Relaxed crystal structures

LiInCr4O8 (F-43m), relaxed in r2SCAN+U:
{"group": "F-43m", "cell": {"a": 8.432}, "sites": [["Li", "4a", 0, 0, 0], ["In", "4c", 0.25, 0.25, 0.25], ["Cr", "16e", 0.6285, 0.6285, 0.6285], ["O", "16e", 0.3896, 0.3896, 0.3896], ["O", "16e", 0.8622, 0.8622, 0.8622]]}

LiCrGeO4 (Imma), relaxed in r2SCAN+U:
{"group": "Imma", "cell": {"a": 5.756, "b": 5.838, "c": 8.253}, "sites": [["Li", "4e", 0, 0.25, 0.3818], ["Cr", "4a", 0, 0, 0], ["Ge", "4d", 0.25, 0.25, 0.75], ["O", "8h", 0, 0.9705, 0.242], ["O", "8i", 0.2321, 0.25, 0.9769]]}

LiAl3Cr2O8 (Imm2), relaxed in r2SCAN+U:
{"group": "Imm2", "cell": {"a": 5.694, "b": 5.685, "c": 8.106}, "sites": [["Li", "2a", 0, 0, 0], ["Al", "2b", 0, 0.5, 0.2485], ["Cr", "4d", 0, 0.256, 0.6286], ["Al", "4c", 0.2586, 0, 0.3725], ["O", "4d", 0, 0.2334, 0.3762], ["O", "4c", 0.2483, 0, 0.6126], ["O", "4d", 0, 0.2764, 0.8664], ["O", "4c", 0.2655, 0, 0.1428]]}

LiCr2AsO6 (R3), relaxed in r2SCAN+U:
{"group": "R3", "cell": {"a": 4.928, "c": 13.243}, "sites": [["Li", "3a", 0, 0, 0.14], ["Cr", "3a", 0, 0, 0.3502], ["Cr", "3a", 0, 0, 0.6541], ["As", "3a", 0, 0, 0.8531], ["O", "9b", 0.6926, 0.6621, 0.2546], ["O", "9b", 0.2982, 0.2767, 0.7575]]}

LiAl2Cr3O8 (R3m), relaxed in r2SCAN+U:
{"group": "R3m", "cell": {"a": 5.74, "c": 14.147}, "sites": [["Li", "3a", 0, 0, 0], ["Al", "3a", 0, 0, 0.2507], ["Al", "3a", 0, 0, 0.6285], ["Cr", "9b", 0.8368, 0.1632, 0.7903], ["O", "3a", 0, 0, 0.3775], ["O", "3a", 0, 0, 0.8643], ["O", "9b", 0.508, 0.492, 0.8779], ["O", "9b", 0.1498, 0.8502, 0.7091]]}

LiCrGe2O6 (C2/c), relaxed in r2SCAN+U:
{"group": "C2/c", "cell": {"a": 9.571, "b": 8.739, "c": 5.176, "beta": 102.15}, "sites": [["Li", "4e", 0, 0.2686, 0.25], ["Cr", "4e", 0, 0.9076, 0.25], ["Ge", "8f", 0.3015, 0.0946, 0.2129], ["O", "8f", 0.1125, 0.0823, 0.1236], ["O", "8f", 0.3793, 0.256, 0.37], ["O", "8f", 0.3613, 0.0661, -0.0848]]}
